Relaxed surfaces of CuZn4Ni2 (I4/mmm)

Miller indices refer to the conventional cell with roughly a = 2.8 Å, c = 22.6 Å. A slab's termination, or an adsorbate's site, needn't be the most stable one. Unless it was free, the lattice is the bulk crystal's, which may come from another functional.

A (107) slab (5 Cu, 10 Ni and 20 Zn atoms), relaxed in r2SCAN:
35
Lattice="2.6959 0 0 -1.348 15.0786 0 0 0 22.7185" pbc="T T F"
Zn 0 12.948 6.827
Zn 0 4.446 7.016
Zn 0 0.289 7.096
Zn 0 8.843 7.064
Ni 1.348 2.373 7.313
Cu 1.348 6.638 7.274
Ni 1.348 10.923 7.281
Ni 1.348 0.655 9.219
Ni 1.348 9.219 9.174
Zn 0 11.356 9.242
Zn 0 2.785 9.273
Cu 1.348 4.959 9.268
Zn 1.348 13.668 9.268
Zn 0 7.154 9.353
Zn 0 9.612 11.222
Zn 0 1.074 11.288
Ni 0 14.068 11.322
Cu 1.348 3.269 11.359
Zn 0 5.464 11.43
Ni 1.348 7.549 11.397
Zn 1.348 12.005 11.497
Zn 0 3.754 13.446
Zn 1.348 14.463 13.366
Cu 1.348 1.579 13.451
Ni 1.348 5.883 13.5
Zn 0 7.948 13.45
Zn 1.348 10.261 13.476
Ni 0 12.398 13.544
Ni 1.348 4.165 15.405
Ni 0 10.694 15.437
Cu 0 14.979 15.445
Zn 0 6.25 15.623
Zn 0 2.092 15.702
Zn 1.348 12.774 15.654
Zn 1.348 8.669 15.891

A (107) slab with H added as an adsorbate (15 Cu, 1 H, 30 Ni and 60 Zn atoms), relaxed in r2SCAN with the first 63 atoms held:
106
Lattice="8.0878 0 0 -1.348 15.0786 0 0 0 22.7185" pbc="T T F"
Zn 0 12.95 5.578
Zn 2.696 12.95 5.578
Zn 5.392 12.95 5.578
Zn 0 0.289 5.847
Zn 2.696 0.289 5.847
Zn 5.392 0.289 5.847
Zn 0 4.446 5.766
Zn 2.696 4.446 5.766
Zn 5.392 4.446 5.766
Zn 0 8.844 5.814
Zn 2.696 8.844 5.814
Zn 5.392 8.844 5.814
Cu 1.348 6.639 6.022
Cu 4.044 6.639 6.022
Cu 6.74 6.639 6.022
Ni 1.348 10.925 6.032
Ni 4.044 10.925 6.032
Ni 6.74 10.925 6.032
Ni 1.348 2.373 6.064
Ni 4.044 2.373 6.064
Ni 6.74 2.373 6.064
Ni 1.348 9.22 7.924
Ni 4.044 9.22 7.924
Ni 6.74 9.22 7.924
Ni 1.348 0.656 7.97
Ni 4.044 0.656 7.97
Ni 6.74 0.656 7.97
Zn 0 2.785 8.024
Zn 2.696 2.785 8.024
Zn 5.392 2.785 8.024
Cu 1.348 4.959 8.016
Cu 4.044 4.959 8.016
Cu 6.74 4.959 8.016
Zn 0 11.356 7.993
Zn 2.696 11.356 7.993
Zn 5.392 11.356 7.993
Zn 1.348 13.669 8.019
Zn 4.044 13.669 8.019
Zn 6.74 13.669 8.019
Zn 0 7.155 8.101
Zn 2.696 7.155 8.101
Zn 5.392 7.155 8.101
Zn 0 1.074 10.04
Zn 2.696 1.074 10.04
Zn 5.392 1.074 10.04
Zn 0 9.612 9.971
Zn 2.696 9.612 9.971
Zn 5.392 9.612 9.971
Cu 1.348 3.269 10.109
Cu 4.044 3.269 10.109
Cu 6.74 3.269 10.109
Ni 1.348 7.548 10.146
Ni 4.044 7.548 10.146
Ni 6.74 7.548 10.146
Ni 0 14.068 10.073
Ni 2.696 14.068 10.073
Ni 5.392 14.068 10.073
Zn 0 5.464 10.179
Zn 2.696 5.464 10.179
Zn 5.392 5.464 10.179
Zn 1.348 12.005 10.247
Zn 4.044 12.005 10.247
Zn 6.74 12.005 10.247
Zn 1.348 14.463 12.114
Zn 4.044 14.462 12.114
Zn 6.74 14.458 12.111
Cu 1.343 1.586 12.208
Cu 4.044 1.582 12.188
Cu 6.744 1.585 12.208
Zn 0 3.762 12.188
Zn 2.684 3.759 12.211
Zn 5.403 3.758 12.212
Ni 1.349 5.884 12.244
Ni 4.045 5.886 12.241
Ni 6.74 5.884 12.244
Zn 0 7.952 12.193
Zn 2.696 7.952 12.2
Zn 5.392 7.952 12.2
Zn 1.345 10.26 12.222
Zn 4.046 10.263 12.222
Zn 6.741 10.262 12.223
Ni 0.001 12.4 12.297
Ni 2.696 12.393 12.293
Ni 5.392 12.399 12.298
Ni 1.313 4.151 14.206
Ni 4.042 4.157 14.16
Ni 6.773 4.152 14.205
Ni 0 10.677 14.187
Ni 2.693 10.674 14.183
Ni 5.394 10.673 14.186
Cu 0.006 14.96 14.196
Cu 2.696 14.958 14.189
Cu 5.384 14.96 14.196
Zn -0.001 2.009 14.443
Zn 2.706 2.073 14.438
Zn 5.379 2.074 14.437
Zn 2.695 6.236 14.366
Zn 5.391 6.235 14.366
Zn 0 6.282 14.354
Zn 1.348 12.756 14.406
Zn 4.043 12.752 14.406
Zn 6.74 12.754 14.407
Zn 1.347 8.652 14.646
Zn 4.043 8.653 14.636
Zn 6.74 8.652 14.644
H -0.001 3.865 15.162

A (107) slab with H added as an adsorbate (15 Cu, 1 H, 30 Ni and 60 Zn atoms), relaxed in r2SCAN with the first 63 atoms held:
106
Lattice="8.0878 0 0 -1.348 15.0786 0 0 0 22.7185" pbc="T T F"
Zn 0 12.95 5.578
Zn 2.696 12.95 5.578
Zn 5.392 12.95 5.578
Zn 0 0.289 5.847
Zn 2.696 0.289 5.847
Zn 5.392 0.289 5.847
Zn 0 4.446 5.766
Zn 2.696 4.446 5.766
Zn 5.392 4.446 5.766
Zn 0 8.844 5.814
Zn 2.696 8.844 5.814
Zn 5.392 8.844 5.814
Cu 1.348 6.639 6.022
Cu 4.044 6.639 6.022
Cu 6.74 6.639 6.022
Ni 1.348 10.925 6.032
Ni 4.044 10.925 6.032
Ni 6.74 10.925 6.032
Ni 1.348 2.373 6.064
Ni 4.044 2.373 6.064
Ni 6.74 2.373 6.064
Ni 1.348 9.22 7.924
Ni 4.044 9.22 7.924
Ni 6.74 9.22 7.924
Ni 1.348 0.656 7.97
Ni 4.044 0.656 7.97
Ni 6.74 0.656 7.97
Zn 0 2.785 8.024
Zn 2.696 2.785 8.024
Zn 5.392 2.785 8.024
Cu 1.348 4.959 8.016
Cu 4.044 4.959 8.016
Cu 6.74 4.959 8.016
Zn 0 11.356 7.993
Zn 2.696 11.356 7.993
Zn 5.392 11.356 7.993
Zn 1.348 13.669 8.019
Zn 4.044 13.669 8.019
Zn 6.74 13.669 8.019
Zn 0 7.155 8.101
Zn 2.696 7.155 8.101
Zn 5.392 7.155 8.101
Zn 0 1.074 10.04
Zn 2.696 1.074 10.04
Zn 5.392 1.074 10.04
Zn 0 9.612 9.971
Zn 2.696 9.612 9.971
Zn 5.392 9.612 9.971
Cu 1.348 3.269 10.109
Cu 4.044 3.269 10.109
Cu 6.74 3.269 10.109
Ni 1.348 7.548 10.146
Ni 4.044 7.548 10.146
Ni 6.74 7.548 10.146
Ni 0 14.068 10.073
Ni 2.696 14.068 10.073
Ni 5.392 14.068 10.073
Zn 0 5.464 10.179
Zn 2.696 5.464 10.179
Zn 5.392 5.464 10.179
Zn 1.348 12.005 10.247
Zn 4.044 12.005 10.247
Zn 6.74 12.005 10.247
Zn 1.352 14.453 12.107
Zn 4.044 14.465 12.124
Zn 6.737 14.453 12.107
Cu 1.348 1.575 12.21
Cu 4.04 1.58 12.203
Cu 6.745 1.58 12.201
Zn 5.392 3.746 12.178
Zn 0 3.751 12.202
Zn 2.696 3.751 12.202
Ni 4.047 5.881 12.248
Ni 6.739 5.881 12.248
Zn 0.004 7.94 12.197
Zn 2.693 7.939 12.197
Zn 5.392 7.949 12.196
Zn 1.348 10.256 12.224
Zn 4.043 10.255 12.22
Zn 6.741 10.257 12.224
Ni 1.349 5.856 12.266
Ni 0.001 12.396 12.299
Ni 2.698 12.392 12.294
Ni 5.391 12.392 12.294
Ni 4.083 4.181 14.149
Ni 6.7 4.182 14.149
Ni 1.348 4.142 14.194
Ni 0 10.681 14.187
Ni 2.702 10.684 14.185
Ni 5.386 10.684 14.184
Cu -0.001 14.963 14.177
Cu 2.683 14.978 14.199
Cu 5.405 14.978 14.199
Zn -0.039 2.083 14.443
Zn 2.735 2.081 14.444
Zn -0.001 6.241 14.371
Zn 2.697 6.241 14.371
Zn 5.392 6.281 14.375
Zn 1.35 12.759 14.406
Zn 4.044 12.777 14.404
Zn 6.739 12.758 14.407
Zn 5.392 2.08 14.452
Zn 1.349 8.661 14.636
Zn 4.042 8.659 14.64
Zn 6.74 8.663 14.638
H 1.355 3.153 15.383

A (107) slab with S added as an adsorbate (15 Cu, 30 Ni, 1 S and 60 Zn atoms), relaxed in r2SCAN with the first 63 atoms held:
106
Lattice="8.0878 0 0 -1.348 15.0786 0 0 0 22.7185" pbc="T T F"
Zn 0 12.95 5.578
Zn 2.696 12.95 5.578
Zn 5.392 12.95 5.578
Zn 0 0.289 5.847
Zn 2.696 0.289 5.847
Zn 5.392 0.289 5.847
Zn 0 4.446 5.766
Zn 2.696 4.446 5.766
Zn 5.392 4.446 5.766
Zn 0 8.844 5.814
Zn 2.696 8.844 5.814
Zn 5.392 8.844 5.814
Cu 1.348 6.639 6.022
Cu 4.044 6.639 6.022
Cu 6.74 6.639 6.022
Ni 1.348 10.925 6.032
Ni 4.044 10.925 6.032
Ni 6.74 10.925 6.032
Ni 1.348 2.373 6.064
Ni 4.044 2.373 6.064
Ni 6.74 2.373 6.064
Ni 1.348 9.22 7.924
Ni 4.044 9.22 7.924
Ni 6.74 9.22 7.924
Ni 1.348 0.656 7.97
Ni 4.044 0.656 7.97
Ni 6.74 0.656 7.97
Zn 0 2.785 8.024
Zn 2.696 2.785 8.024
Zn 5.392 2.785 8.024
Cu 1.348 4.959 8.016
Cu 4.044 4.959 8.016
Cu 6.74 4.959 8.016
Zn 0 11.356 7.993
Zn 2.696 11.356 7.993
Zn 5.392 11.356 7.993
Zn 1.348 13.669 8.019
Zn 4.044 13.669 8.019
Zn 6.74 13.669 8.019
Zn 0 7.155 8.101
Zn 2.696 7.155 8.101
Zn 5.392 7.155 8.101
Zn 0 1.074 10.04
Zn 2.696 1.074 10.04
Zn 5.392 1.074 10.04
Zn 0 9.612 9.971
Zn 2.696 9.612 9.971
Zn 5.392 9.612 9.971
Cu 1.348 3.269 10.109
Cu 4.044 3.269 10.109
Cu 6.74 3.269 10.109
Ni 1.348 7.548 10.146
Ni 4.044 7.548 10.146
Ni 6.74 7.548 10.146
Ni 0 14.068 10.073
Ni 2.696 14.068 10.073
Ni 5.392 14.068 10.073
Zn 0 5.464 10.179
Zn 2.696 5.464 10.179
Zn 5.392 5.464 10.179
Zn 1.348 12.005 10.247
Zn 4.044 12.005 10.247
Zn 6.74 12.005 10.247
Zn 1.348 14.44 12.105
Zn 6.728 14.449 12.101
Zn 4.057 14.451 12.101
Cu 1.359 1.569 12.213
Cu 4.034 1.57 12.213
Cu 6.741 1.581 12.164
Zn 0.016 3.756 12.216
Zn 5.377 3.756 12.215
Ni 1.336 5.882 12.237
Ni 4.058 5.881 12.239
Ni 6.742 5.886 12.241
Zn 2.697 7.946 12.183
Zn 0.002 7.957 12.195
Zn 5.392 7.957 12.196
Zn 1.352 10.263 12.222
Zn 4.035 10.255 12.218
Zn 6.745 10.26 12.218
Zn 2.696 3.766 12.251
Ni -0.003 12.397 12.306
Ni 2.701 12.402 12.302
Ni 5.392 12.377 12.29
Ni 6.74 4.174 14.165
Ni 5.386 10.648 14.178
Ni 0.005 10.651 14.185
Ni 2.698 10.654 14.188
Cu -0.041 14.897 14.175
Cu 2.736 14.899 14.175
Cu 5.393 14.938 14.191
Ni 1.329 4.205 14.261
Ni 4.063 4.205 14.26
Zn 2.696 6.314 14.332
Zn -0.029 2.058 14.398
Zn 5.422 2.058 14.399
Zn -0.012 6.278 14.362
Zn 5.405 6.278 14.361
Zn 1.35 12.721 14.409
Zn 4.053 12.722 14.412
Zn 6.731 12.717 14.412
Zn 2.695 1.862 14.461
Zn 1.35 8.645 14.665
Zn 4.042 8.643 14.669
Zn 6.74 8.651 14.665
S 2.698 3.677 15.861

A (107) slab with S added as an adsorbate (15 Cu, 30 Ni, 1 S and 60 Zn atoms), relaxed in r2SCAN with the first 63 atoms held:
106
Lattice="8.0878 0 0 -1.348 15.0786 0 0 0 22.7185" pbc="T T F"
Zn 0 12.95 5.578
Zn 2.696 12.95 5.578
Zn 5.392 12.95 5.578
Zn 0 0.289 5.847
Zn 2.696 0.289 5.847
Zn 5.392 0.289 5.847
Zn 0 4.446 5.766
Zn 2.696 4.446 5.766
Zn 5.392 4.446 5.766
Zn 0 8.844 5.814
Zn 2.696 8.844 5.814
Zn 5.392 8.844 5.814
Cu 1.348 6.639 6.022
Cu 4.044 6.639 6.022
Cu 6.74 6.639 6.022
Ni 1.348 10.925 6.032
Ni 4.044 10.925 6.032
Ni 6.74 10.925 6.032
Ni 1.348 2.373 6.064
Ni 4.044 2.373 6.064
Ni 6.74 2.373 6.064
Ni 1.348 9.22 7.924
Ni 4.044 9.22 7.924
Ni 6.74 9.22 7.924
Ni 1.348 0.656 7.97
Ni 4.044 0.656 7.97
Ni 6.74 0.656 7.97
Zn 0 2.785 8.024
Zn 2.696 2.785 8.024
Zn 5.392 2.785 8.024
Cu 1.348 4.959 8.016
Cu 4.044 4.959 8.016
Cu 6.74 4.959 8.016
Zn 0 11.356 7.993
Zn 2.696 11.356 7.993
Zn 5.392 11.356 7.993
Zn 1.348 13.669 8.019
Zn 4.044 13.669 8.019
Zn 6.74 13.669 8.019
Zn 0 7.155 8.101
Zn 2.696 7.155 8.101
Zn 5.392 7.155 8.101
Zn 0 1.074 10.04
Zn 2.696 1.074 10.04
Zn 5.392 1.074 10.04
Zn 0 9.612 9.971
Zn 2.696 9.612 9.971
Zn 5.392 9.612 9.971
Cu 1.348 3.269 10.109
Cu 4.044 3.269 10.109
Cu 6.74 3.269 10.109
Ni 1.348 7.548 10.146
Ni 4.044 7.548 10.146
Ni 6.74 7.548 10.146
Ni 0 14.068 10.073
Ni 2.696 14.068 10.073
Ni 5.392 14.068 10.073
Zn 0 5.464 10.179
Zn 2.696 5.464 10.179
Zn 5.392 5.464 10.179
Zn 1.348 12.005 10.247
Zn 4.044 12.005 10.247
Zn 6.74 12.005 10.247
Zn 1.349 14.459 12.115
Zn 4.047 14.464 12.113
Zn 6.738 14.469 12.113
Cu 1.353 1.578 12.206
Cu 4.045 1.574 12.203
Cu 6.736 1.583 12.199
Zn -0.003 3.743 12.19
Zn 2.702 3.745 12.189
Zn 5.39 3.753 12.196
Ni 1.35 5.852 12.227
Ni 4.039 5.88 12.245
Ni 6.747 5.877 12.246
Zn 0.017 7.947 12.21
Zn 2.68 7.95 12.21
Zn 5.393 7.938 12.165
Zn 4.023 10.261 12.241
Zn 6.762 10.262 12.241
Zn 1.347 10.289 12.315
Ni -0.008 12.402 12.287
Ni 2.705 12.399 12.288
Ni 5.394 12.391 12.286
Ni 1.349 4.172 14.142
Ni 4.03 4.176 14.152
Ni 6.752 4.172 14.151
Ni 5.391 10.709 14.184
Cu 0.004 14.995 14.195
Cu 2.694 14.997 14.195
Cu 5.389 15.018 14.198
Ni -0.058 10.732 14.298
Ni 2.755 10.729 14.298
Zn 5.393 6.232 14.372
Zn 0.003 6.258 14.381
Zn 2.693 6.26 14.381
Zn 1.349 12.821 14.404
Zn 4.062 12.824 14.388
Zn 6.721 12.826 14.389
Zn 0.005 2.102 14.453
Zn 2.695 2.103 14.451
Zn 5.387 2.115 14.452
Zn 4.076 8.625 14.563
Zn 6.71 8.626 14.56
Zn 1.348 8.494 14.716
S 1.347 10.487 15.936
